Relaxed point defects in Bi2MoO6 (Pca21)

Each is one defect in a periodic cell, named by the atoms that it adds and removes. Nearby atoms may have rearranged, and its site needn't be the most stable one. Unless it was free, the lattice is the bulk crystal's, which may come from another functional.

V in place of one Bi atom (Bi31Mo16O96V, charge -3, atomic moments summing to 0.9 μB), loosely relaxed in r2SCAN:
144
Lattice="0 0 -11.1015 11.0802 0 -5.5507 0 -16.318 0" pbc="T T T"
Bi 10.92 -9.425 -16.53
O 9.669 -12.577 -15.598
O 9.867 -4.386 -15.596
O 9.866 -0.015 -15.538
O 9.628 -8.071 -15.414
O 10.597 -10.374 -14.454
O 7.906 -5.846 -14.481
O 8.736 -2.289 -14.469
Mo 8.333 -4.081 -14.059
Mo 11.075 -12.211 -13.962
Bi 8.192 -15.018 -13.856
Bi 10.945 -1.298 -13.882
Bi 8.495 -9.419 -13.845
Bi 5.712 -6.867 -13.84
O 4.097 -12.571 -13.088
O 7.016 -3.759 -12.88
O 9.705 -12.436 -12.827
O 6.74 -11.851 -12.829
O 4.08 -4.395 -12.827
O 9.632 -4.432 -12.845
O 4.093 -16.298 -12.66
O 6.879 -16.312 -12.669
O 9.629 -16.311 -12.688
O 4.26 -8.173 -12.69
O 7.013 -8.141 -12.649
O 9.783 -8.098 -12.64
O 7.903 -13.942 -11.734
O 8.66 -10.387 -11.678
O 5.968 -5.853 -11.681
O 5.195 -2.287 -11.711
O 10.627 -2.309 -11.684
O 3.252 -10.55 -11.523
Mo 2.458 -12.14 -11.393
Mo 8.281 -12.177 -11.299
Mo 5.589 -4.079 -11.275
Bi 5.64 -15.045 -11.089
Bi 5.455 -9.419 -11.126
Bi 10.973 -9.387 -11.076
Bi 2.675 -6.888 -11.065
Bi 8.199 -6.902 -11.059
Bi 8.417 -1.255 -11.078
Bi 2.976 -1.384 -11.04
O 3.388 -13.508 -10.755
O 1.4 -3.665 -10.153
O 9.627 -12.477 -10.085
O 6.936 -3.735 -10.117
O 6.992 -11.857 -10.038
O 1.384 -11.792 -10.014
O 4.308 -4.371 -10.042
O 9.852 -4.418 -10.036
O 1.444 -0.152 -9.95
O 7.026 -16.288 -9.871
O 4.122 -8.168 -9.9
O 6.883 -8.208 -9.871
O 1.35 -8.143 -9.857
O 9.669 -8.119 -9.869
O 4.269 -0.012 -9.9
O 9.783 -0.003 -9.906
O 4.877 -10.696 -9.149
O 5.968 -13.945 -8.967
O 10.812 -10.451 -8.88
O 7.907 -5.853 -8.912
O 2.372 -5.815 -8.93
O 3.265 -2.284 -8.882
O 8.762 -2.296 -8.902
O 0.47 -13.934 -8.562
Mo 10.967 -12.293 -8.64
Mo 5.634 -12.211 -8.458
Mo 2.799 -4.057 -8.489
Mo 8.324 -4.09 -8.497
Bi 2.568 -15.06 -8.408
Bi 10.921 -1.389 -8.396
Bi 8.274 -15.045 -8.266
Bi 2.885 -9.423 -8.304
Bi 5.703 -6.906 -8.315
Bi 0.156 -6.844 -8.273
Bi 5.459 -1.228 -8.288
Bi 8.535 -9.413 -8.245
O 4.221 -12.631 -7.438
O 1.447 -3.7 -7.359
O 9.694 -12.505 -7.326
O 6.831 -11.672 -7.28
O 4.067 -4.398 -7.26
O 9.629 -4.428 -7.285
O 7.005 -3.737 -7.326
O 1.274 -11.702 -7.24
O 4.13 -16.26 -7.113
O 6.938 -16.305 -7.1
O 9.779 -16.288 -7.101
O 1.462 -8.161 -7.083
O 4.264 -8.166 -7.147
O 7.036 -8.181 -7.124
O 9.804 -8.08 -7.084
O 1.332 -0.066 -7.137
O 2.273 -13.961 -6.249
O 7.821 -13.932 -6.179
O 5.967 -5.849 -6.159
O 10.661 -2.294 -6.183
O 3.274 -10.491 -6.144
O 8.8 -10.402 -6.069
O 0.48 -5.835 -6.144
O 5.148 -2.279 -6.118
Mo 2.781 -12.246 -5.745
Mo 8.419 -12.218 -5.694
Mo 0.023 -4.056 -5.723
Mo 5.582 -4.072 -5.73
Bi 0.131 -15.078 -5.621
Bi 2.982 -1.267 -5.6
Bi 5.723 -14.981 -5.519
Bi 5.438 -9.435 -5.534
Bi 8.169 -6.857 -5.523
Bi 2.649 -6.835 -5.534
Bi 8.431 -1.286 -5.489
O 4.191 -12.69 -4.705
O 1.386 -3.691 -4.602
O 6.937 -3.737 -4.577
O 1.541 -11.945 -4.502
O 7.075 -11.866 -4.539
O 4.319 -4.399 -4.486
O 4.076 -8.138 -4.353
O 1.475 -0.034 -4.388
O 4.169 -16.217 -4.3
O 1.37 -8.168 -4.334
O 6.842 -8.141 -4.344
O 7.02 0.002 -4.334
O 0.355 -14.037 -3.474
O 5.085 -10.488 -3.464
O 6.045 -13.984 -3.364
O 2.378 -5.821 -3.414
O 3.251 -2.289 -3.383
Mo 5.508 -12.227 -2.972
Mo 2.814 -4.052 -2.964
Bi 2.604 -15.209 -2.859
Bi 2.89 -9.34 -2.861
Bi 0.169 -6.832 -2.697
Bi 5.426 -1.267 -2.724
O 1.458 -3.715 -1.822
O 1.334 -12.111 -1.726
O 1.529 -8.12 -1.582
O 1.366 -0.209 -1.589
O 0.48 -5.825 -0.593
O 0.565 -14.216 -0.289
V 0.174 -15.781 -0.194
Mo 0.044 -4.052 -0.185

V in place of one Bi atom (Bi31Mo16O96V, charge -1, atomic moments summing to 1 μB), loosely relaxed in r2SCAN:
144
Lattice="0 0 -11.1015 11.0802 0 -5.5507 0 -16.318 0" pbc="T T T"
O 9.706 -12.534 -15.806
O 9.992 -16.156 -15.556
O 9.615 -8.144 -15.455
O 9.973 -4.46 -15.519
O 7.857 -5.792 -14.568
O 10.619 -10.484 -14.445
O 8.847 -2.347 -14.426
Mo 11.069 -12.28 -14.068
Mo 8.294 -4.061 -14.019
Bi 8.461 -9.459 -13.89
Bi 5.675 -6.915 -13.911
Bi 8.192 -14.962 -13.813
Bi 10.964 -1.221 -13.803
O 6.827 -3.675 -13.115
O 4.029 -12.699 -12.957
O 9.641 -12.671 -13.036
O 6.668 -11.876 -12.753
O 9.61 -16.273 -12.677
O 6.99 -8.184 -12.704
O 4.204 -8.147 -12.699
O 9.758 -8.145 -12.694
O 3.882 -4.48 -12.733
O 9.435 -4.489 -12.748
O 4.058 -16.292 -12.599
O 6.854 -16.284 -12.628
O 8.741 -10.499 -11.773
O 5.995 -5.81 -11.799
O 7.844 -13.981 -11.687
O 3.17 -10.515 -11.711
O 5.066 -2.37 -11.683
O 10.601 -2.351 -11.739
O 1.913 -13.988 -11.57
Mo 8.329 -12.236 -11.262
Mo 2.687 -12.22 -11.239
Mo 5.59 -4.094 -11.244
Bi 5.677 -15.048 -11.052
Bi 5.395 -9.426 -11.139
Bi 10.94 -9.433 -11.125
Bi 2.627 -6.917 -11.137
Bi 8.177 -6.92 -11.135
Bi 8.453 -1.225 -11.079
Bi 2.986 -1.311 -11.043
V 0.535 -15.239 -10.746
O 1.514 -3.689 -10.352
O 7.053 -3.703 -10.344
O 4.061 -12.733 -10.222
O 9.743 -12.589 -10.249
O 7.117 -11.88 -10.017
O 1.53 -11.776 -9.959
O 4.443 -4.497 -9.971
O 9.977 -4.454 -9.99
O 9.789 -16.296 -9.904
O 1.296 -8.183 -9.925
O 4.069 -8.154 -9.925
O 6.833 -8.183 -9.934
O 9.618 -8.151 -9.928
O 7.026 -16.315 -9.844
O 4.29 -0.009 -9.842
O 1.629 -0.039 -9.744
O 0.431 -13.996 -9.077
O 5.018 -10.541 -9.048
O 10.644 -10.457 -8.988
O 2.322 -5.816 -9.006
O 7.868 -5.812 -9.006
O 5.97 -13.972 -8.903
O 3.311 -2.4 -8.915
O 8.802 -2.375 -8.93
Mo 5.48 -12.246 -8.482
Mo 11.035 -12.2 -8.473
Mo 2.75 -4.098 -8.46
Mo 8.281 -4.082 -8.469
Bi 0.121 -6.912 -8.364
Bi 5.669 -6.922 -8.353
Bi 8.188 -15.011 -8.298
Bi 8.441 -9.451 -8.316
Bi 2.887 -9.441 -8.349
Bi 5.457 -1.237 -8.269
Bi 2.706 -15.025 -8.171
Bi 10.959 -1.211 -8.249
O 1.272 -3.676 -7.583
O 6.814 -3.689 -7.564
O 9.607 -12.514 -7.475
O 4.097 -12.622 -7.43
O 6.684 -11.799 -7.26
O 9.56 -16.292 -7.185
O 1.195 -12.001 -7.23
O 1.449 -8.172 -7.152
O 6.983 -8.193 -7.151
O 3.873 -4.506 -7.173
O 9.434 -4.481 -7.2
O 4.1 -16.307 -7.065
O 6.849 -16.276 -7.068
O 4.233 -8.176 -7.147
O 9.765 -8.156 -7.143
O 1.312 -16.311 -7.02
O 7.81 -13.917 -6.163
O 3.161 -10.495 -6.198
O 8.685 -10.43 -6.169
O 0.472 -5.795 -6.23
O 6.003 -5.804 -6.218
O 10.599 -2.372 -6.156
O 2.356 -14.026 -6.058
O 5.032 -2.378 -6.139
Mo 2.769 -12.24 -5.688
Mo 8.287 -12.199 -5.687
Mo 0.05 -4.073 -5.709
Mo 5.597 -4.072 -5.676
Bi 5.391 -9.449 -5.553
Bi 2.636 -6.915 -5.588
Bi 8.16 -6.907 -5.573
Bi 0.161 -15.013 -5.46
Bi 5.694 -15.015 -5.482
Bi 10.916 -9.456 -5.525
Bi 8.559 -1.11 -5.534
Bi 2.918 -1.225 -5.446
O 1.508 -3.662 -4.801
O 7.059 -3.659 -4.787
O 4.185 -12.583 -4.653
O 1.556 -11.882 -4.441
O 7.072 -11.852 -4.446
O 1.308 -8.179 -4.377
O 4.062 -8.167 -4.366
O 6.829 -8.178 -4.388
O 4.452 -4.464 -4.397
O 4.277 -16.288 -4.297
O 7.067 -16.259 -4.295
O 1.461 -16.302 -4.215
O 2.329 -5.8 -3.472
O 5.048 -10.506 -3.362
O 0.408 -13.966 -3.328
O 5.991 -13.961 -3.324
O 3.268 -2.361 -3.345
Mo 5.438 -12.255 -2.875
Mo 2.745 -4.086 -2.914
Bi 2.873 -9.421 -2.808
Bi 0.109 -6.918 -2.794
Bi 5.421 -1.192 -2.74
Bi 2.482 -15.013 -2.563
O 1.271 -3.702 -2.022
O 1.173 -11.825 -1.682
O 1.441 -8.18 -1.597
O 1.22 -0.004 -1.358
O 0.44 -5.814 -0.675
Mo 0.042 -4.081 -0.145

V in place of one Bi atom (Bi31Mo16O96V, charge +1, atomic moments summing to 0.9 μB), loosely relaxed in r2SCAN:
144
Lattice="0 0 -11.1015 11.0802 0 -5.5507 0 -16.318 0" pbc="T T T"
O 9.788 -12.671 -15.867
O 9.5 -8.201 -15.628
O 9.915 -4.397 -15.526
O 9.756 -16.288 -15.406
O 10.593 -10.537 -14.589
O 7.82 -5.743 -14.586
O 8.736 -2.317 -14.434
Mo 11.055 -12.236 -14.021
Bi 8.49 -9.317 -13.986
Mo 8.225 -4.049 -13.989
Bi 5.706 -6.868 -13.874
Bi 10.927 -1.235 -13.86
Bi 8.161 -15.043 -13.831
O 9.618 -12.637 -13.077
O 10.116 -7.945 -13.063
O 6.769 -3.683 -13.05
O 4.117 -12.641 -13.037
O 6.729 -11.79 -12.777
O 3.9 -4.46 -12.753
O 4.298 -8.128 -12.666
O 7.13 -8.095 -12.697
O 9.39 -4.422 -12.74
O 4.089 -16.302 -12.633
O 9.629 -16.296 -12.612
O 6.853 -0.02 -12.633
O 8.852 -10.479 -11.759
O 2.284 -13.951 -11.708
O 7.82 -13.925 -11.703
O 3.262 -10.511 -11.732
O 5.997 -5.807 -11.729
O 5.003 -2.381 -11.641
O 10.608 -2.401 -11.597
Mo 2.817 -12.247 -11.23
Mo 8.368 -12.199 -11.25
Mo 5.48 -4.109 -11.191
Bi 0.127 -15.059 -11.069
Bi 5.688 -15.06 -11.072
Bi 5.409 -9.382 -11.106
Bi 8.153 -6.796 -11.063
Bi 8.451 -1.263 -11.087
Bi 2.89 -1.247 -11.087
Bi 10.993 -9.462 -10.992
Bi 2.484 -6.852 -10.933
O 4.239 -12.662 -10.274
O 9.796 -12.635 -10.304
O 1.493 -3.698 -10.335
O 6.889 -3.703 -10.217
O 9.983 -4.636 -10.061
O 1.622 -11.855 -10.002
O 7.179 -11.806 -10.009
O 9.612 -8.131 -10.008
O 4.242 -4.598 -10.003
O 4.206 -16.291 -9.86
O 9.753 -16.306 -9.859
O 4.028 -8.155 -9.881
O 6.834 -8.116 -9.909
O 6.99 -0.032 -9.859
O 1.429 -0.031 -9.848
O 1.172 -8.11 -9.668
O 5.077 -10.509 -8.994
O 10.644 -10.48 -9.035
O 7.849 -5.814 -8.98
O 8.84 -2.427 -8.986
O 0.486 -13.962 -8.914
O 6.061 -13.946 -8.926
O 1.896 -5.829 -8.856
O 3.24 -2.394 -8.914
Mo 5.54 -12.241 -8.462
Mo 11.077 -12.244 -8.481
Mo 2.64 -4.067 -8.469
Mo 8.285 -4.085 -8.45
Bi 8.443 -9.401 -8.358
Bi 2.623 -15.057 -8.299
Bi 8.182 -15.073 -8.3
Bi 2.986 -9.501 -8.321
Bi 5.652 -6.907 -8.328
Bi 10.964 -1.252 -8.302
Bi 5.394 -1.243 -8.316
V 0.518 -7.13 -8.019
O 9.632 -12.627 -7.553
O 4.109 -12.65 -7.513
O 6.877 -3.658 -7.487
O 1.243 -3.551 -7.539
O 1.162 -11.814 -7.241
O 6.718 -11.818 -7.23
O 9.787 -8.145 -7.203
O 3.793 -4.567 -7.249
O 9.478 -4.475 -7.218
O 4.077 -16.301 -7.083
O 9.632 -16.306 -7.087
O 4.276 -8.183 -7.119
O 7.012 -8.167 -7.13
O 1.304 -0.017 -7.084
O 6.85 -0.027 -7.085
O 1.628 -8.173 -7.05
O 0.469 -5.839 -6.523
O 8.828 -10.525 -6.255
O 2.278 -13.953 -6.161
O 7.818 -13.942 -6.159
O 3.284 -10.54 -6.214
O 5.958 -5.785 -6.225
O 4.957 -2.418 -6.217
O 10.606 -2.352 -6.151
Mo 0.037 -4.146 -5.769
Mo 2.811 -12.25 -5.682
Mo 8.357 -12.235 -5.698
Mo 5.533 -4.078 -5.68
Bi 8.183 -6.869 -5.607
Bi 0.123 -15.07 -5.535
Bi 5.673 -15.072 -5.52
Bi 5.448 -9.427 -5.549
Bi 10.936 -9.403 -5.541
Bi 2.879 -1.254 -5.533
Bi 8.441 -1.257 -5.502
Bi 2.732 -6.874 -5.446
O 1.51 -3.865 -4.832
O 4.216 -12.674 -4.711
O 6.938 -3.601 -4.733
O 1.598 -11.821 -4.474
O 7.188 -11.796 -4.454
O 4.353 -4.503 -4.439
O 1.335 -8.176 -4.293
O 6.856 -8.152 -4.342
O 4.121 -8.148 -4.338
O 1.443 -0.01 -4.306
O 4.22 -0.002 -4.312
O 6.977 -0.028 -4.301
O 0.51 -13.947 -3.359
O 6.064 -13.935 -3.369
O 5.067 -10.52 -3.44
O 2.36 -5.876 -3.369
O 3.211 -2.383 -3.387
Mo 5.539 -12.222 -2.894
Mo 2.73 -4.1 -2.91
Bi 2.645 -15.063 -2.747
Bi 2.933 -9.39 -2.704
Bi 0.172 -6.871 -2.738
Bi 5.403 -1.261 -2.74
O 1.257 -3.73 -2.019
O 1.169 -11.821 -1.692
O 1.483 -8.143 -1.47
O 1.327 -0.017 -1.535
O 0.397 -5.82 -0.637
Mo 0.005 -4.072 -0.124

Cr in place of one Bi atom (Bi31CrMo16O96, charge +3), loosely relaxed in r2SCAN:
144
Lattice="0 0 -11.1015 11.0802 0 -5.5507 0 -16.318 0" pbc="T T T"
O 9.857 -12.631 -15.925
O 9.859 -4.46 -15.609
O 9.783 -16.235 -15.372
O 9.791 -8.173 -15.445
O 10.658 -10.522 -14.611
O 7.805 -5.715 -14.591
O 8.848 -2.345 -14.389
Mo 11.079 -12.214 -14.001
Bi 8.386 -9.458 -13.928
Bi 5.753 -6.839 -13.884
Mo 8.307 -4.055 -13.936
Bi 8.196 -15.02 -13.845
Bi 5.467 -1.26 -13.833
Bi 10.934 -1.244 -13.767
O 4.062 -12.574 -13.132
O 9.593 -12.6 -13.125
O 9.922 -8.164 -12.982
O 6.878 -3.671 -12.973
O 4.039 -4.592 -12.851
O 6.69 -11.82 -12.736
O 7.056 -8.16 -12.692
O 4.186 -8.042 -12.662
O 9.474 -4.491 -12.718
O 4.107 -16.275 -12.627
O 6.878 -16.299 -12.622
O 9.653 -16.23 -12.592
O 3.248 -10.475 -11.79
O 8.778 -10.46 -11.79
O 2.332 -13.907 -11.714
O 7.844 -13.918 -11.666
O 6.045 -5.809 -11.676
O 5.03 -2.36 -11.731
O 10.578 -2.284 -11.684
Bi 2.663 -7.009 -11.297
Mo 2.864 -12.206 -11.237
Mo 8.363 -12.207 -11.24
Mo 5.53 -4.059 -11.215
Bi 2.897 -1.152 -11.174
Bi 5.716 -15.044 -11.071
Bi 5.436 -9.384 -11.116
Bi 8.136 -6.794 -11.059
Bi 8.494 -1.25 -11.066
Bi 0.17 -15.008 -11.023
Bi 10.923 -9.481 -11.047
O 4.346 -12.586 -10.352
O 9.845 -12.584 -10.357
O 1.543 -4.159 -10.183
O 6.891 -3.641 -10.161
O 4.228 -4.43 -10.095
O 7.218 -11.807 -9.959
O 9.601 -8.152 -9.968
O 4.028 -8.141 -9.962
O 9.849 -4.385 -9.974
O 1.515 -16.282 -9.866
O 4.251 -16.314 -9.86
O 1.735 -11.835 -9.942
O 1.223 -8.243 -9.908
O 6.839 -8.12 -9.894
O 7.008 -16.313 -9.827
O 9.796 -16.273 -9.831
O 10.661 -10.464 -9.043
O 5.108 -10.442 -8.991
O 7.873 -5.758 -8.959
O 0.526 -13.929 -8.897
O 6.056 -13.934 -8.873
O 8.765 -2.288 -8.895
O 3.239 -2.344 -8.66
O 0.29 -6.179 -8.562
Mo 2.525 -3.946 -8.584
Mo 5.548 -12.236 -8.461
Mo 11.064 -12.22 -8.469
Cr 0.185 -7.73 -8.52
Bi 3.087 -9.527 -8.354
Bi 8.385 -9.392 -8.354
Mo 8.305 -4.005 -8.437
Bi 2.683 -15.063 -8.3
Bi 8.233 -15.077 -8.281
Bi 5.649 -6.844 -8.324
Bi 5.479 -1.223 -8.343
Bi 11.012 -1.214 -8.312
O 3.435 -5.17 -7.725
O 4.057 -12.573 -7.588
O 9.573 -12.575 -7.596
O 1.187 -3.647 -7.489
O 1.342 -8.25 -7.369
O 6.94 -3.634 -7.393
O 1.123 -11.804 -7.162
O 6.672 -11.813 -7.18
O 4.249 -8.151 -7.163
O 9.77 -8.168 -7.167
O 9.558 -4.356 -7.224
O 4.158 -16.311 -7.069
O 9.703 -16.293 -7.058
O 7.02 -8.108 -7.124
O 6.916 -0.052 -7.055
O 1.373 -16.309 -7.042
O 4.804 -2.651 -6.357
O 3.267 -10.476 -6.239
O 8.779 -10.472 -6.206
O 6.052 -5.763 -6.232
O 2.335 -13.918 -6.118
O 7.848 -13.937 -6.143
O 10.82 -2.395 -6.004
O 0.551 -5.738 -5.918
Mo 2.842 -12.212 -5.676
Mo 8.373 -12.243 -5.688
Bi 10.895 -9.548 -5.698
Mo 11.063 -4.175 -5.715
Bi 5.453 -9.36 -5.564
Bi 8.274 -6.897 -5.551
Mo 0.032 -4.05 -5.607
Mo 5.594 -4.088 -5.634
Bi 5.695 -15.077 -5.523
Bi 0.153 -15.025 -5.526
Bi 2.637 -6.806 -5.499
Bi 2.893 -1.228 -5.525
Bi 8.511 -1.22 -5.481
O 4.32 -12.578 -4.791
O 1.409 -3.533 -4.616
O 6.87 -3.455 -4.61
O 4.302 -4.614 -4.529
O 1.7 -11.806 -4.396
O 7.25 -11.843 -4.395
O 1.355 -8.229 -4.4
O 6.966 -8.158 -4.354
O 4.251 -16.308 -4.304
O 4.175 -8.066 -4.328
O 1.451 0.002 -4.271
O 7.031 -0.02 -4.306
O 2.267 -5.825 -3.47
O 6.035 -13.933 -3.353
O 5.158 -10.454 -3.436
O 0.512 -13.92 -3.335
O 3.353 -2.402 -3.342
Mo 5.543 -12.213 -2.912
Bi 2.976 -9.422 -2.856
Bi 0.115 -6.916 -2.864
Mo 2.802 -4.092 -2.912
Bi 2.685 -15.005 -2.757
O 1.446 -3.725 -1.859
O 1.09 -11.801 -1.622
O 1.482 -8.191 -1.62
O 1.397 0.001 -1.528
O 0.354 -5.863 -0.788

Cr in place of one Bi atom (Bi31CrMo16O96, charge +1, atomic moments summing to 1.8 μB), loosely relaxed in r2SCAN:
144
Lattice="0 0 -11.1015 11.0802 0 -5.5507 0 -16.318 0" pbc="T T T"
O 9.83 -12.643 -15.918
O 9.529 -8.177 -15.651
O 9.947 -4.392 -15.498
O 9.754 -16.29 -15.398
O 10.629 -10.53 -14.588
O 7.828 -5.738 -14.601
O 8.735 -2.324 -14.422
Mo 11.043 -12.236 -14.013
Bi 8.573 -9.268 -13.974
Mo 8.215 -4.053 -13.981
Bi 5.715 -6.867 -13.895
Bi 8.157 -15.044 -13.822
Bi 10.922 -1.243 -13.843
O 4.064 -12.631 -13.1
O 9.562 -12.619 -13.128
O 6.743 -3.693 -13.066
O 10.122 -7.927 -13.018
O 6.675 -11.811 -12.733
O 4.301 -8.132 -12.691
O 7.133 -8.078 -12.702
O 3.867 -4.452 -12.734
O 9.351 -4.435 -12.709
O 4.08 -16.3 -12.628
O 9.63 -16.299 -12.602
O 6.848 -0.026 -12.629
O 3.243 -10.509 -11.754
O 2.278 -13.943 -11.71
O 7.825 -13.936 -11.7
O 8.839 -10.478 -11.746
O 5.972 -5.803 -11.724
O 4.997 -2.381 -11.636
O 10.603 -2.418 -11.604
Mo 8.376 -12.208 -11.25
Mo 2.826 -12.246 -11.236
Mo 5.467 -4.109 -11.182
Bi 0.119 -15.053 -11.057
Bi 5.691 -15.062 -11.068
Bi 5.43 -9.37 -11.144
Bi 10.965 -9.413 -11.054
Bi 8.165 -6.782 -11.087
Bi 8.459 -1.277 -11.073
Bi 2.877 -1.223 -11.103
Bi 2.457 -6.867 -10.94
O 9.835 -12.647 -10.357
O 1.533 -3.754 -10.363
O 4.288 -12.656 -10.338
O 6.89 -3.707 -10.224
O 1.683 -11.868 -9.954
O 7.225 -11.839 -9.967
O 9.603 -8.12 -10.012
O 4.233 -4.588 -9.979
O 9.983 -4.623 -10.026
O 4.201 -16.292 -9.857
O 9.756 -16.31 -9.853
O 4.031 -8.16 -9.907
O 6.837 -8.112 -9.929
O 6.987 -0.039 -9.85
O 1.429 -0.021 -9.847
O 1.166 -8.161 -9.695
O 10.661 -10.484 -9.09
O 5.101 -10.508 -9.017
O 7.855 -5.811 -8.968
O 8.833 -2.42 -8.976
O 0.471 -13.961 -8.907
O 6.047 -13.959 -8.911
O 1.817 -5.888 -8.85
O 3.2 -2.391 -8.86
Mo 5.524 -12.251 -8.47
Mo 11.061 -12.233 -8.488
Mo 2.606 -4.057 -8.483
Bi 3.029 -9.532 -8.359
Bi 8.437 -9.406 -8.383
Bi 5.653 -6.911 -8.353
Mo 8.28 -4.082 -8.442
Bi 2.621 -15.056 -8.293
Bi 8.186 -15.075 -8.289
Bi 10.965 -1.253 -8.297
Bi 5.402 -1.236 -8.316
Cr 0.608 -7.136 -8.041
O 4.046 -12.631 -7.583
O 9.576 -12.594 -7.612
O 1.178 -3.599 -7.577
O 6.856 -3.657 -7.5
O 3.721 -4.602 -7.253
O 1.101 -11.84 -7.182
O 6.652 -11.846 -7.188
O 7.013 -8.17 -7.151
O 9.782 -8.158 -7.226
O 9.454 -4.453 -7.183
O 4.079 -16.298 -7.079
O 9.636 -16.309 -7.079
O 1.646 -8.15 -7.102
O 4.282 -8.197 -7.147
O 1.306 -0.017 -7.076
O 6.853 -0.036 -7.08
O 0.425 -5.875 -6.482
O 8.772 -10.518 -6.265
O 7.833 -13.95 -6.154
O 3.261 -10.536 -6.226
O 5.943 -5.782 -6.242
O 4.928 -2.443 -6.231
O 2.292 -13.958 -6.147
O 10.635 -2.355 -6.127
Mo 0.025 -4.175 -5.764
Mo 2.829 -12.252 -5.679
Mo 8.358 -12.233 -5.698
Mo 5.531 -4.082 -5.681
Bi 5.458 -9.414 -5.558
Bi 10.944 -9.409 -5.561
Bi 8.193 -6.874 -5.633
Bi 0.118 -15.068 -5.527
Bi 5.678 -15.07 -5.507
Bi 8.447 -1.261 -5.493
Bi 2.876 -1.246 -5.535
Bi 2.736 -6.838 -5.418
O 1.515 -3.892 -4.852
O 4.287 -12.664 -4.779
O 6.936 -3.595 -4.744
O 1.676 -11.855 -4.412
O 7.22 -11.831 -4.417
O 4.127 -8.134 -4.351
O 6.863 -8.135 -4.365
O 4.354 -4.512 -4.432
O 1.329 -8.163 -4.33
O 1.438 -0.009 -4.297
O 4.217 -0.002 -4.307
O 6.977 -0.038 -4.295
O 6.054 -13.947 -3.351
O 5.08 -10.516 -3.447
O 2.371 -5.892 -3.366
O 3.197 -2.389 -3.382
O 0.493 -13.947 -3.339
Mo 5.53 -12.224 -2.897
Mo 2.721 -4.101 -2.911
Bi 0.158 -6.879 -2.753
Bi 2.637 -15.053 -2.748
Bi 2.939 -9.396 -2.728
Bi 5.404 -1.262 -2.732
O 1.227 -3.753 -2.046
O 1.103 -11.815 -1.652
O 1.475 -8.156 -1.487
O 1.334 -0.018 -1.527
O 0.368 -5.837 -0.648
Mo 0.009 -4.085 -0.121
